Relaxed crystal structures

Li3HS (Pm-3m), relaxed in r2SCAN:
{"group": "Pm-3m", "cell": {"a": 3.792}, "sites": [["H", "1a", 0, 0, 0], ["S", "1b", 0.5, 0.5, 0.5], ["Li", "3d", 0.5, 0, 0]]}

Li5AuN2 (P6/mmm), relaxed in r2SCAN:
{"group": "P6/mmm", "cell": {"a": 3.646, "c": 7.887}, "sites": [["Au", "1a", 0, 0, 0], ["Li", "1b", 0, 0, 0.5], ["N", "2e", 0, 0, 0.2645], ["Li", "4h", "1/3", "2/3", 0.2434]]}

Li3AuO2 (Fmmm), relaxed in r2SCAN:
{"group": "Fmmm", "cell": {"a": 12.626, "b": 12.123, "c": 3.783}, "sites": [["Au", "8h", 0, 0.1528, 0], ["Li", "8g", 0.1466, 0, 0], ["O", "16o", 0.1617, 0.1498, 0], ["Li", "16o", 0.321, 0.1813, 0]]}

Li5AuN2 (C2/m), relaxed in r2SCAN:
{"group": "C2/m", "cell": {"a": 10.082, "b": 3.63, "c": 6.235, "beta": 128.15}, "sites": [["Li", "2a", 0, 0, 0], ["Li", "4i", 0.2138, 0, 0.5454], ["Li", "4i", 0.2782, 0, 0.9442], ["Au", "2d", 0, 0.5, 0.5], ["N", "4i", 0.2372, 0, 0.2367]]}

Li7Au2N3 (R-3m), relaxed in r2SCAN:
{"group": "R-3m", "cell": {"a": 6.312, "c": 12.015}, "sites": [["Li", "3a", 0, 0, 0], ["N", "6c", 0, 0, 0.1567], ["Au", "6c", 0, 0, 0.3278], ["N", "3b", 0, 0, 0.5], ["Li", "18g", 0.334, 0, 0.5]]}

Li5AuN2 (P-3m1), relaxed in r2SCAN:
{"group": "P-3m1", "cell": {"a": 3.636, "c": 7.892}, "sites": [["Li", "1a", 0, 0, 0], ["Li", "2d", "1/3", "2/3", 0.2266], ["Li", "2d", "1/3", "2/3", 0.7163], ["Au", "1b", 0, 0, 0.5], ["N", "2c", 0, 0, 0.2352]]}

Li5AuN2 (P-3m1), relaxed in PBEsol:
{"group": "P-3m1", "cell": {"a": 3.633, "c": 7.842}, "sites": [["Li", "1a", 0, 0, 0], ["Li", "2d", "1/3", "2/3", 0.224], ["Li", "2d", "1/3", "2/3", 0.7134], ["Au", "1b", 0, 0, 0.5], ["N", "2c", 0, 0, 0.2363]]}
